Relaxed structures from a DFT study of Ni substituting for Al at the Σ7 (321)[-111] symmetric tilt grain boundary in CsCl-type NiAl

They can include metastable forms and reference structures, such as a clean host or a free molecule. Learned potentials proposed many of the starting structures, and made any amorphous part.

A periodic cell (Al101Ni103), relaxed in r2SCAN with the first 30 atoms held:
204
Lattice="8.267 -6.1864 0 6.6136 6.1864 0 0 0 26.4882" pbc="T T T"
Ni 4.889 -1.065 0.619
Ni 9.85 -1.065 0.619
Al 2.415 -1.02 0.623
Al 7.375 -1.02 0.623
Al 12.336 -1.02 0.623
Ni 6.543 5.121 0.619
Al 7.396 -4.945 1.087
Al 4.09 1.241 1.087
Al 9.05 1.241 1.087
Ni 1.607 1.285 1.193
Ni 6.567 1.285 1.193
Ni 11.527 1.285 1.193
Al 2.444 1.019 24.663
Al 7.404 1.019 24.663
Al 12.364 1.019 24.663
Ni 3.351 -1.249 24.97
Al 5.839 -1.201 24.968
Ni 8.311 -1.249 24.97
Al 10.8 -1.201 24.968
Ni 13.272 -1.249 24.97
Al 7.493 4.985 24.968
Ni 8.145 -5.233 25.117
Ni 4.839 0.953 25.117
Ni 9.799 0.953 25.117
Ni 6.596 -3.211 26.038
Al 9.125 -3.242 26.006
Al 5.818 2.944 26.006
Al 10.779 2.944 26.006
Ni 3.29 2.975 26.038
Ni 8.25 2.975 26.038
Ni 6.428 -2.783 2.074
Ni 11.387 -2.783 2.071
Al 3.992 -2.744 2.143
Al 8.951 -2.745 2.141
Al 5.645 3.443 2.141
Ni 8.082 3.404 2.074
Al 0.762 -0.502 2.801
Ni 3.259 -0.47 2.779
Al 5.723 -0.503 2.801
Ni 8.219 -0.471 2.779
Al 10.683 -0.502 2.8
Ni 13.179 -0.469 2.78
Ni 8.137 -4.512 3.536
Ni 4.83 1.673 3.531
Ni 9.79 1.674 3.534
Al 2.361 1.672 3.562
Al 7.321 1.672 3.563
Al 12.283 1.673 3.565
Al 7.334 -2.288 4.327
Al 12.294 -2.288 4.324
Al 8.987 3.9 4.327
Ni 4.869 -2.293 4.37
Ni 9.83 -2.296 4.365
Ni 6.52 3.894 4.369
Ni 1.561 -0.079 5.082
Al 4.038 -0.079 5.099
Ni 6.521 -0.083 5.081
Al 8.997 -0.08 5.099
Ni 11.48 -0.082 5.079
Al 13.958 -0.077 5.102
Ni 6.511 -4.053 5.877
Al 8.986 -4.068 5.874
Ni 3.201 2.128 5.867
Al 5.678 2.115 5.866
Ni 8.161 2.129 5.87
Al 10.639 2.116 5.868
Ni 3.229 -1.861 6.622
Ni 8.186 -1.863 6.623
Al 10.657 -1.848 6.643
Ni 4.88 4.32 6.62
Al 7.353 4.344 6.646
Al 5.701 -1.843 6.654
Ni 8.119 -5.832 7.417
Ni 9.77 0.344 7.41
Al 2.347 0.362 7.364
Ni 4.81 0.35 7.408
Al 7.305 0.358 7.359
Al 12.267 0.358 7.356
Ni 4.853 -3.581 8.195
Al 7.336 -3.612 8.175
Ni 9.812 -3.575 8.213
Al 4.023 2.565 8.159
Ni 6.504 2.606 8.195
Al 8.986 2.569 8.157
Ni 11.542 -1.427 8.918
Ni 8.236 4.771 8.928
Al 4.066 -1.385 8.989
Ni 6.58 -1.408 8.952
Al 9.02 -1.386 8.989
Al 5.718 4.799 8.983
Al 5.625 0.747 9.643
Al 10.593 0.737 9.638
Ni 3.096 0.791 9.621
Ni 8.052 0.794 9.608
Ni 13.013 0.779 9.608
Al 8.941 -5.443 9.652
Ni 4.885 3.035 10.422
Ni 9.852 3.036 10.422
Al 5.722 -3.072 10.481
Ni 8.216 -3.138 10.461
Al 10.667 -3.042 10.524
Al 7.365 3.129 10.49
Al 2.469 -1.011 11.428
Al 12.383 -1.01 11.423
Al 7.466 -1.018 11.483
Al 7.354 -4.979 11.734
Al 9.019 1.198 11.733
Ni 6.533 1.253 11.73
Ni 11.494 1.256 11.732
Ni 5.038 -0.961 11.765
Al 4.037 1.205 11.759
Ni 1.578 1.256 11.753
Ni 6.688 5.235 11.867
Ni 9.993 -0.972 11.97
Ni 6.57 -2.969 12.784
Ni 11.563 -2.955 12.826
Al 4.058 -2.924 12.761
Al 5.715 3.247 12.77
Ni 8.244 3.216 12.794
Al 9.014 -2.985 12.908
Ni 8.286 -5.178 13.862
Al 7.487 1.038 13.869
Al 12.437 1.014 13.87
Al 2.475 1.128 13.945
Ni 5.011 1.076 13.874
Ni 9.979 1.064 13.874
Al 5.804 -1.225 14.304
Al 7.474 4.951 14.328
Al 10.728 -1.288 14.407
Ni 13.26 -1.265 14.444
Ni 3.336 -1.246 14.439
Ni 8.257 -1.222 14.399
Ni 6.843 -3.405 15.28
Ni 9.299 -3.41 15.289
Ni 3.574 2.825 15.304
Ni 8.466 2.794 15.312
Al 5.951 2.756 15.384
Al 10.909 2.765 15.368
Al 4.187 0.512 16.042
Ni 6.655 0.467 16.026
Al 9.15 0.509 16.044
Ni 11.612 0.481 16.028
Al 14.126 0.53 16.041
Ni 1.677 0.444 16.054
Al 7.6 -1.695 16.743
Al 2.601 -1.661 16.8
Ni 5.105 -1.663 16.769
Ni 10.052 -1.659 16.81
Al 12.523 -1.648 16.808
Ni 6.746 4.518 16.787
Al 5.892 -3.885 17.541
Al 2.542 2.306 17.467
Ni 8.357 -3.889 17.575
Ni 5.038 2.307 17.599
Al 7.539 2.293 17.561
Ni 10.008 2.309 17.593
Al 0.901 0.086 18.345
Ni 3.373 0.111 18.312
Al 5.864 0.09 18.33
Ni 8.333 0.081 18.307
Al 10.822 0.088 18.336
Ni 13.303 0.103 18.315
Al 4.223 -2.098 19.095
Ni 6.703 -2.116 19.069
Al 9.179 -2.106 19.099
Ni 11.649 -2.131 19.088
Al 5.872 4.083 19.105
Ni 8.351 4.062 19.102
Ni 9.988 -4.304 19.82
Ni 6.668 1.875 19.846
Ni 11.634 1.879 19.836
Al 7.515 -4.32 19.857
Al 4.197 1.862 19.869
Al 9.159 1.854 19.872
Al 7.543 -0.351 20.586
Al 12.502 -0.35 20.584
Al 2.583 -0.346 20.588
Ni 5.071 -0.331 20.638
Ni 10.035 -0.336 20.646
Ni 6.727 5.854 20.644
Al 5.87 -2.55 21.377
Ni 8.349 -2.592 21.427
Al 10.827 -2.554 21.386
Ni 5.038 3.594 21.43
Al 7.52 3.633 21.39
Ni 10.004 3.594 21.425
Ni 6.618 -4.751 22.137
Ni 3.31 1.433 22.149
Al 9.139 -4.784 22.196
Al 5.829 1.399 22.206
Ni 8.268 1.431 22.15
Al 10.791 1.4 22.204
Ni 1.837 -0.773 22.843
Ni 6.797 -0.778 22.843
Ni 11.759 -0.775 22.843
Al 4.258 -0.725 22.875
Al 9.218 -0.724 22.877
Al 5.912 5.467 22.877
Al 7.482 -3.129 23.724
Ni 5 -3.027 23.651
Ni 9.957 -3.03 23.654
Al 4.174 3.061 23.727
Al 9.136 3.061 23.725
Ni 6.651 3.158 23.656

A periodic cell (Al101Ni103), relaxed in r2SCAN with the first 30 atoms held:
204
Lattice="8.267 -6.1864 0 6.6136 6.1864 0 0 0 26.4882" pbc="T T T"
Ni 4.889 -1.065 0.619
Ni 9.85 -1.065 0.619
Al 2.415 -1.02 0.623
Al 7.375 -1.02 0.623
Al 12.336 -1.02 0.623
Ni 6.543 5.121 0.619
Al 7.396 -4.945 1.087
Al 4.09 1.241 1.087
Al 9.05 1.241 1.087
Ni 1.607 1.285 1.193
Ni 6.567 1.285 1.193
Ni 11.527 1.285 1.193
Al 2.444 1.019 24.663
Al 7.404 1.019 24.663
Al 12.364 1.019 24.663
Ni 3.351 -1.249 24.97
Al 5.839 -1.201 24.968
Ni 8.311 -1.249 24.97
Al 10.8 -1.201 24.968
Ni 13.272 -1.249 24.97
Al 7.493 4.985 24.968
Ni 8.145 -5.233 25.117
Ni 4.839 0.953 25.117
Ni 9.799 0.953 25.117
Ni 6.596 -3.211 26.038
Al 9.125 -3.242 26.006
Al 5.818 2.944 26.006
Al 10.779 2.944 26.006
Ni 3.29 2.975 26.038
Ni 8.25 2.975 26.038
Ni 6.426 -2.781 2.072
Ni 11.387 -2.784 2.075
Al 3.989 -2.745 2.138
Al 8.95 -2.746 2.141
Al 5.642 3.44 2.143
Ni 8.078 3.403 2.069
Al 0.761 -0.504 2.801
Ni 3.258 -0.471 2.782
Al 5.721 -0.5 2.801
Ni 8.218 -0.471 2.774
Al 10.681 -0.505 2.8
Ni 13.177 -0.474 2.78
Ni 8.134 -4.515 3.533
Ni 4.826 1.673 3.539
Ni 9.789 1.671 3.525
Al 2.359 1.67 3.567
Al 7.319 1.671 3.562
Al 12.279 1.671 3.559
Al 7.331 -2.287 4.325
Al 12.292 -2.291 4.332
Al 8.983 3.894 4.322
Ni 4.867 -2.293 4.36
Ni 9.823 -2.294 4.368
Ni 6.524 3.886 4.368
Ni 1.556 -0.093 5.087
Al 4.035 -0.078 5.109
Ni 6.515 -0.079 5.084
Al 8.99 -0.081 5.091
Ni 11.475 -0.085 5.079
Al 13.951 -0.087 5.095
Ni 6.501 -4.061 5.862
Al 8.978 -4.076 5.864
Ni 3.199 2.131 5.878
Al 5.673 2.118 5.879
Ni 8.154 2.127 5.868
Al 10.632 2.117 5.86
Ni 3.214 -1.872 6.611
Ni 8.185 -1.864 6.621
Al 5.691 -1.846 6.635
Ni 4.868 4.325 6.633
Al 10.656 -1.846 6.652
Al 7.34 4.327 6.664
Ni 8.094 -5.851 7.396
Al 2.339 0.348 7.356
Ni 4.823 0.353 7.437
Al 7.298 0.362 7.366
Ni 9.757 0.353 7.386
Al 12.253 0.355 7.357
Ni 4.844 -3.577 8.192
Al 7.326 -3.617 8.155
Ni 9.808 -3.593 8.18
Al 4.024 2.567 8.175
Ni 6.484 2.579 8.232
Al 8.969 2.565 8.163
Ni 6.563 -1.408 8.905
Al 4.046 -1.398 8.958
Al 9.031 -1.395 8.97
Ni 11.523 -1.413 8.97
Al 5.714 4.792 9.003
Ni 8.224 4.764 8.964
Al 8.919 -5.44 9.611
Ni 3.062 0.762 9.583
Ni 8.036 0.758 9.628
Al 10.576 0.768 9.605
Ni 13.001 0.795 9.601
Al 5.546 0.715 9.754
Ni 8.218 -3.129 10.418
Ni 9.859 3.044 10.431
Al 10.747 -3.177 10.468
Al 5.719 -3.04 10.5
Ni 4.937 3.056 10.452
Al 7.396 3.098 10.497
Al 7.425 -1.015 11.389
Ni 9.985 -1.002 11.406
Al 12.423 -1.009 11.445
Al 2.592 -0.939 11.484
Al 7.367 -4.979 11.718
Ni 1.53 1.239 11.709
Ni 4.019 1.163 11.743
Al 9.027 1.19 11.745
Ni 11.491 1.232 11.716
Ni 6.712 5.189 11.724
Ni 6.56 1.241 11.772
Ni 5.103 -0.931 12
Al 9.071 -2.873 12.729
Ni 6.647 -2.955 12.804
Al 4.105 -2.947 12.765
Ni 11.545 -2.91 12.757
Al 5.699 3.22 12.76
Ni 8.286 3.234 12.79
Ni 8.339 -5.082 13.848
Al 2.612 1.031 13.766
Al 7.519 1.035 13.894
Ni 5.075 1.053 13.859
Ni 9.99 1.102 13.884
Al 12.463 1.051 13.864
Al 10.776 -1.206 14.283
Al 7.471 4.978 14.279
Ni 3.354 -1.276 14.419
Ni 13.253 -1.271 14.415
Al 5.844 -1.241 14.368
Ni 8.319 -1.267 14.495
Ni 6.804 -3.394 15.328
Al 9.25 -3.423 15.346
Ni 3.495 2.788 15.272
Ni 8.447 2.813 15.317
Al 5.931 2.76 15.37
Al 10.889 2.767 15.392
Ni 1.718 0.496 15.959
Al 4.198 0.519 16.023
Ni 6.66 0.488 16.042
Ni 11.62 0.486 16.015
Al 14.123 0.512 16.02
Al 9.158 0.523 16.053
Ni 5.085 -1.655 16.783
Al 7.555 -1.66 16.819
Ni 10.052 -1.663 16.759
Al 12.514 -1.664 16.78
Al 2.593 -1.645 16.792
Ni 6.744 4.531 16.75
Al 2.584 2.3 17.538
Al 5.889 -3.888 17.566
Ni 8.36 -3.881 17.587
Ni 5.046 2.305 17.596
Al 7.538 2.31 17.563
Ni 10.005 2.315 17.611
Al 0.918 0.094 18.31
Ni 3.392 0.1 18.308
Al 5.871 0.096 18.346
Ni 8.348 0.103 18.322
Al 10.835 0.093 18.331
Ni 13.317 0.089 18.299
Al 4.228 -2.097 19.108
Ni 6.703 -2.114 19.111
Al 9.189 -2.101 19.096
Ni 11.665 -2.118 19.086
Al 5.883 4.085 19.093
Ni 8.36 4.078 19.1
Ni 9.984 -4.309 19.833
Al 7.514 -4.329 19.869
Al 4.206 1.862 19.872
Ni 6.678 1.884 19.856
Al 9.165 1.864 19.882
Ni 11.637 1.879 19.852
Al 2.593 -0.342 20.586
Al 7.554 -0.344 20.594
Ni 10.047 -0.334 20.639
Al 12.515 -0.348 20.581
Ni 6.742 5.851 20.633
Ni 5.087 -0.333 20.652
Al 5.872 -2.554 21.394
Ni 8.354 -2.591 21.428
Al 10.833 -2.554 21.382
Ni 5.048 3.596 21.43
Al 7.527 3.637 21.39
Ni 10.007 3.599 21.437
Ni 6.617 -4.756 22.148
Ni 3.312 1.434 22.148
Al 9.139 -4.785 22.2
Al 5.832 1.402 22.211
Ni 8.271 1.434 22.155
Al 10.792 1.4 22.21
Ni 1.839 -0.774 22.842
Ni 6.8 -0.776 22.845
Ni 11.761 -0.779 22.839
Al 4.261 -0.719 22.881
Al 9.223 -0.724 22.876
Al 5.916 5.466 22.874
Al 7.483 -3.129 23.726
Ni 4.998 -3.027 23.656
Ni 9.959 -3.027 23.652
Al 4.176 3.061 23.727
Al 9.136 3.06 23.73
Ni 6.652 3.161 23.655

A periodic cell (Al101Ni103), relaxed in r2SCAN with the first 30 atoms held:
204
Lattice="8.267 -6.1864 0 6.6136 6.1864 0 0 0 26.4882" pbc="T T T"
Ni 4.889 -1.065 0.619
Ni 9.85 -1.065 0.619
Al 2.415 -1.02 0.623
Al 7.375 -1.02 0.623
Al 12.336 -1.02 0.623
Ni 6.543 5.121 0.619
Al 7.396 -4.945 1.087
Al 4.09 1.241 1.087
Al 9.05 1.241 1.087
Ni 1.607 1.285 1.193
Ni 6.567 1.285 1.193
Ni 11.527 1.285 1.193
Al 2.444 1.019 24.663
Al 7.404 1.019 24.663
Al 12.364 1.019 24.663
Ni 3.351 -1.249 24.97
Al 5.839 -1.201 24.968
Ni 8.311 -1.249 24.97
Al 10.8 -1.201 24.968
Ni 13.272 -1.249 24.97
Al 7.493 4.985 24.968
Ni 8.145 -5.233 25.117
Ni 4.839 0.953 25.117
Ni 9.799 0.953 25.117
Ni 6.596 -3.211 26.038
Al 9.125 -3.242 26.006
Al 5.818 2.944 26.006
Al 10.779 2.944 26.006
Ni 3.29 2.975 26.038
Ni 8.25 2.975 26.038
Ni 6.435 -2.783 2.075
Ni 11.395 -2.783 2.076
Al 3.998 -2.746 2.138
Al 8.96 -2.746 2.144
Al 5.651 3.44 2.141
Ni 8.087 3.403 2.07
Al 0.77 -0.504 2.801
Ni 3.265 -0.471 2.779
Al 5.73 -0.504 2.799
Ni 8.225 -0.472 2.777
Al 10.69 -0.507 2.802
Ni 13.186 -0.475 2.78
Ni 8.147 -4.517 3.533
Ni 4.841 1.672 3.534
Ni 9.802 1.67 3.527
Al 2.373 1.67 3.565
Al 7.333 1.67 3.559
Al 12.293 1.668 3.561
Al 7.348 -2.291 4.326
Al 12.308 -2.293 4.33
Al 9.001 3.894 4.321
Ni 4.883 -2.298 4.361
Ni 9.843 -2.299 4.376
Ni 6.54 3.885 4.363
Ni 1.579 -0.09 5.082
Al 4.054 -0.082 5.096
Ni 6.535 -0.083 5.077
Al 9.013 -0.084 5.093
Ni 11.498 -0.09 5.083
Al 13.975 -0.087 5.098
Ni 6.527 -4.066 5.867
Al 9.004 -4.08 5.865
Ni 3.223 2.127 5.878
Al 5.698 2.115 5.871
Ni 8.178 2.128 5.865
Al 10.657 2.111 5.86
Ni 3.247 -1.871 6.609
Al 5.722 -1.853 6.633
Ni 8.216 -1.871 6.62
Ni 4.901 4.321 6.623
Al 7.374 4.333 6.65
Al 10.687 -1.848 6.662
Ni 8.144 -5.851 7.408
Al 2.374 0.346 7.365
Ni 4.839 0.341 7.404
Ni 9.79 0.35 7.391
Al 12.29 0.347 7.362
Al 7.332 0.354 7.354
Ni 4.88 -3.587 8.186
Al 7.36 -3.637 8.16
Ni 9.835 -3.599 8.187
Al 4.055 2.565 8.161
Ni 6.537 2.599 8.208
Al 9.007 2.566 8.156
Ni 6.616 -1.437 8.897
Ni 8.262 4.757 8.945
Al 4.094 -1.401 8.971
Al 9.067 -1.391 8.982
Ni 11.574 -1.415 8.99
Al 5.75 4.79 8.989
Al 8.975 -5.455 9.641
Al 5.668 0.712 9.64
Ni 3.144 0.771 9.622
Ni 8.09 0.78 9.607
Al 10.619 0.759 9.609
Ni 13.047 0.765 9.614
Ni 8.241 -3.136 10.426
Ni 4.934 3.006 10.391
Ni 9.874 3.029 10.418
Al 5.745 -3.068 10.486
Al 10.73 -3.121 10.465
Al 7.373 3.143 10.551
Al 2.548 -1.004 11.443
Al 7.446 -1.003 11.387
Ni 10.06 -0.986 11.517
Al 12.537 -1.092 11.569
Al 7.395 -4.978 11.726
Ni 1.599 1.249 11.739
Al 9.046 1.189 11.733
Ni 11.53 1.204 11.716
Ni 6.569 1.258 11.727
Al 4.115 1.25 11.755
Ni 6.762 5.232 11.836
Ni 5.068 -0.946 11.887
Al 9.092 -2.881 12.739
Al 4.125 -2.96 12.752
Ni 6.663 -2.951 12.791
Ni 11.578 -2.965 12.812
Ni 5.782 3.246 12.84
Ni 8.336 3.219 12.808
Ni 8.322 -5.088 13.865
Al 2.525 1.029 13.866
Ni 4.998 1.011 13.877
Al 7.469 1.059 13.861
Ni 9.969 1.092 13.873
Al 12.444 1.073 13.869
Al 5.813 -1.242 14.339
Al 10.747 -1.208 14.293
Al 7.415 4.941 14.268
Ni 3.332 -1.269 14.404
Ni 13.194 -1.216 14.406
Ni 8.288 -1.261 14.47
Al 5.878 2.796 15.243
Ni 6.767 -3.38 15.327
Ni 3.445 2.795 15.309
Ni 8.412 2.817 15.299
Al 9.202 -3.416 15.37
Al 10.849 2.772 15.386
Ni 1.659 0.481 16.004
Al 4.162 0.514 16.038
Ni 6.628 0.504 16.02
Al 9.122 0.528 16.039
Ni 11.586 0.49 16.008
Al 14.082 0.515 16.029
Ni 6.71 4.516 16.745
Al 2.564 -1.652 16.787
Ni 5.059 -1.657 16.782
Ni 10.021 -1.654 16.764
Al 12.486 -1.652 16.774
Al 7.524 -1.647 16.808
Al 7.504 2.312 17.535
Al 5.855 -3.885 17.563
Ni 8.322 -3.877 17.599
Al 2.552 2.303 17.55
Ni 5.032 2.322 17.551
Ni 9.974 2.311 17.609
Al 0.881 0.091 18.322
Ni 3.356 0.097 18.305
Al 5.841 0.104 18.332
Ni 8.318 0.11 18.311
Al 10.805 0.098 18.33
Ni 13.282 0.095 18.306
Al 4.2 -2.096 19.104
Ni 6.675 -2.108 19.101
Al 9.162 -2.095 19.097
Ni 11.639 -2.109 19.082
Al 5.854 4.086 19.087
Ni 8.327 4.072 19.094
Ni 9.962 -4.305 19.837
Ni 6.656 1.888 19.838
Al 7.489 -4.324 19.874
Al 4.187 1.867 19.854
Al 9.141 1.866 19.878
Ni 11.611 1.884 19.854
Al 2.571 -0.342 20.584
Ni 5.064 -0.327 20.641
Al 7.531 -0.341 20.589
Ni 10.023 -0.329 20.642
Al 12.491 -0.345 20.584
Ni 6.717 5.851 20.636
Ni 8.34 -2.588 21.429
Al 10.818 -2.55 21.381
Al 5.857 -2.548 21.391
Ni 5.033 3.596 21.424
Al 7.51 3.636 21.387
Ni 9.991 3.599 21.434
Ni 6.605 -4.753 22.148
Ni 3.302 1.437 22.14
Al 9.128 -4.785 22.202
Al 5.821 1.404 22.202
Ni 8.261 1.435 22.154
Al 10.78 1.401 22.211
Ni 1.832 -0.774 22.841
Ni 6.792 -0.772 22.844
Ni 11.753 -0.778 22.841
Al 4.253 -0.718 22.878
Al 9.214 -0.723 22.877
Al 5.906 5.464 22.875
Al 7.478 -3.127 23.726
Ni 4.994 -3.028 23.657
Ni 9.955 -3.028 23.653
Al 4.171 3.06 23.724
Al 9.131 3.062 23.728
Ni 6.647 3.158 23.655

A periodic cell (Al101Ni103), relaxed in r2SCAN with the first 30 atoms held:
204
Lattice="8.267 -6.1864 0 6.6136 6.1864 0 0 0 26.4882" pbc="T T T"
Ni 4.889 -1.065 0.619
Ni 9.85 -1.065 0.619
Al 2.415 -1.02 0.623
Al 7.375 -1.02 0.623
Al 12.336 -1.02 0.623
Ni 6.543 5.121 0.619
Al 7.396 -4.945 1.087
Al 4.09 1.241 1.087
Al 9.05 1.241 1.087
Ni 1.607 1.285 1.193
Ni 6.567 1.285 1.193
Ni 11.527 1.285 1.193
Al 2.444 1.019 24.663
Al 7.404 1.019 24.663
Al 12.364 1.019 24.663
Ni 3.351 -1.249 24.97
Al 5.839 -1.201 24.968
Ni 8.311 -1.249 24.97
Al 10.8 -1.201 24.968
Ni 13.272 -1.249 24.97
Al 7.493 4.985 24.968
Ni 8.145 -5.233 25.117
Ni 4.839 0.953 25.117
Ni 9.799 0.953 25.117
Ni 6.596 -3.211 26.038
Al 9.125 -3.242 26.006
Al 5.818 2.944 26.006
Al 10.779 2.944 26.006
Ni 3.29 2.975 26.038
Ni 8.25 2.975 26.038
Ni 6.433 -2.781 2.072
Ni 11.391 -2.785 2.068
Al 3.996 -2.746 2.142
Al 8.955 -2.746 2.136
Al 5.65 3.441 2.14
Ni 8.086 3.403 2.075
Al 0.768 -0.505 2.798
Ni 3.263 -0.474 2.78
Al 5.727 -0.505 2.8
Ni 8.223 -0.473 2.778
Al 10.687 -0.504 2.796
Ni 13.185 -0.469 2.771
Ni 8.146 -4.512 3.53
Ni 4.835 1.671 3.528
Ni 9.797 1.67 3.535
Al 2.371 1.67 3.561
Al 7.329 1.669 3.562
Al 12.288 1.671 3.555
Al 7.348 -2.288 4.327
Al 12.302 -2.292 4.32
Al 8.999 3.893 4.33
Ni 4.886 -2.301 4.367
Ni 9.838 -2.296 4.356
Ni 6.529 3.888 4.367
Ni 1.57 -0.088 5.074
Al 4.05 -0.087 5.097
Ni 6.535 -0.09 5.078
Al 9.01 -0.086 5.099
Ni 11.488 -0.084 5.069
Al 13.965 -0.084 5.081
Ni 6.519 -4.057 5.854
Al 9.006 -4.068 5.861
Ni 3.221 2.123 5.87
Al 5.688 2.108 5.857
Ni 8.176 2.118 5.874
Al 10.65 2.109 5.874
Ni 3.245 -1.866 6.628
Ni 8.215 -1.868 6.636
Al 10.676 -1.857 6.628
Al 5.718 -1.845 6.648
Ni 4.901 4.317 6.611
Al 7.378 4.333 6.645
Al 2.366 0.345 7.349
Al 12.286 0.364 7.345
Ni 8.137 -5.836 7.357
Al 7.328 0.343 7.355
Ni 9.782 0.312 7.424
Ni 4.829 0.357 7.41
Al 7.347 -3.627 8.137
Ni 4.874 -3.567 8.202
Ni 9.83 -3.61 8.181
Al 4.019 2.573 8.2
Ni 6.517 2.57 8.156
Al 9.01 2.552 8.156
Ni 11.589 -1.397 8.85
Ni 6.64 -1.425 8.934
Al 5.767 4.794 8.934
Al 4.097 -1.372 8.991
Ni 8.27 4.764 8.963
Al 9.134 -1.46 9.081
Al 8.961 -5.423 9.582
Al 5.663 0.736 9.643
Ni 8.102 0.719 9.606
Al 10.635 0.742 9.634
Ni 3.103 0.802 9.601
Ni 13.061 0.769 9.611
Ni 8.18 -3.217 10.398
Al 7.424 3.035 10.422
Ni 9.901 3.042 10.419
Ni 4.98 3.069 10.4
Al 5.752 -3.055 10.496
Ni 10.695 -2.99 10.532
Al 12.286 -1.068 11.28
Ni 6.668 5.17 11.342
Al 2.513 -1.009 11.454
Al 7.483 -1.024 11.462
Al 7.367 -5.04 11.746
Ni 1.561 1.205 11.689
Al 9.039 1.221 11.726
Al 4.027 1.314 11.688
Ni 6.55 1.262 11.738
Ni 11.531 1.261 11.738
Ni 5.05 -0.899 11.847
Ni 10.029 -0.889 12.058
Al 9.119 -2.959 12.67
Al 5.769 3.342 12.725
Ni 6.649 -2.983 12.805
Al 4.102 -2.924 12.756
Ni 8.256 3.237 12.768
Ni 11.626 -2.915 12.869
Al 2.526 1.051 13.844
Ni 5.005 1.101 13.831
Ni 8.32 -5.073 13.878
Al 7.495 1.033 13.859
Al 12.447 1.022 13.885
Ni 9.985 1.077 13.872
Al 5.808 -1.218 14.31
Al 7.452 4.984 14.296
Ni 3.318 -1.267 14.397
Ni 8.293 -1.294 14.367
Al 10.781 -1.222 14.401
Ni 13.26 -1.273 14.511
Ni 6.768 -3.38 15.325
Ni 3.467 2.787 15.339
Ni 8.43 2.799 15.291
Al 9.213 -3.406 15.363
Al 5.905 2.765 15.357
Al 10.865 2.765 15.377
Ni 1.681 0.499 16.004
Al 4.175 0.513 16.017
Ni 6.635 0.492 16.004
Al 9.131 0.516 16.035
Al 14.099 0.525 16.048
Ni 11.602 0.499 16.051
Al 2.57 -1.652 16.78
Ni 5.066 -1.653 16.762
Ni 10.018 -1.659 16.793
Al 12.49 -1.658 16.826
Al 7.534 -1.646 16.785
Ni 6.719 4.528 16.765
Al 7.519 2.305 17.548
Al 5.866 -3.872 17.569
Ni 8.334 -3.865 17.601
Al 2.557 2.301 17.567
Ni 5.024 2.306 17.595
Ni 9.984 2.313 17.601
Al 0.894 0.098 18.327
Ni 3.373 0.094 18.302
Al 5.853 0.096 18.328
Ni 8.328 0.099 18.311
Al 10.81 0.099 18.348
Ni 13.289 0.107 18.321
Al 4.21 -2.097 19.099
Ni 6.688 -2.107 19.102
Al 9.168 -2.097 19.111
Ni 11.643 -2.113 19.115
Al 5.863 4.088 19.1
Ni 8.339 4.075 19.088
Ni 6.66 1.882 19.842
Al 7.498 -4.32 19.88
Ni 9.967 -4.306 19.852
Al 4.19 1.859 19.874
Al 9.149 1.865 19.875
Ni 11.623 1.885 19.859
Al 2.58 -0.346 20.584
Ni 5.074 -0.335 20.643
Al 7.54 -0.34 20.59
Al 12.501 -0.342 20.595
Ni 6.726 5.856 20.638
Ni 10.033 -0.332 20.652
Ni 8.344 -2.588 21.44
Al 10.822 -2.553 21.396
Al 5.864 -2.549 21.393
Ni 5.038 3.596 21.432
Al 7.517 3.636 21.384
Ni 9.999 3.597 21.433
Ni 6.61 -4.751 22.157
Al 9.131 -4.787 22.21
Ni 3.303 1.431 22.151
Al 5.825 1.402 22.206
Ni 8.265 1.436 22.152
Al 10.784 1.402 22.214
Ni 1.834 -0.778 22.841
Ni 6.795 -0.773 22.844
Ni 11.755 -0.775 22.846
Al 4.256 -0.721 22.878
Al 9.216 -0.719 22.882
Al 5.911 5.464 22.876
Al 7.478 -3.125 23.731
Ni 4.994 -3.027 23.657
Ni 9.954 -3.028 23.659
Al 4.173 3.059 23.727
Al 9.132 3.062 23.728
Ni 6.649 3.16 23.653
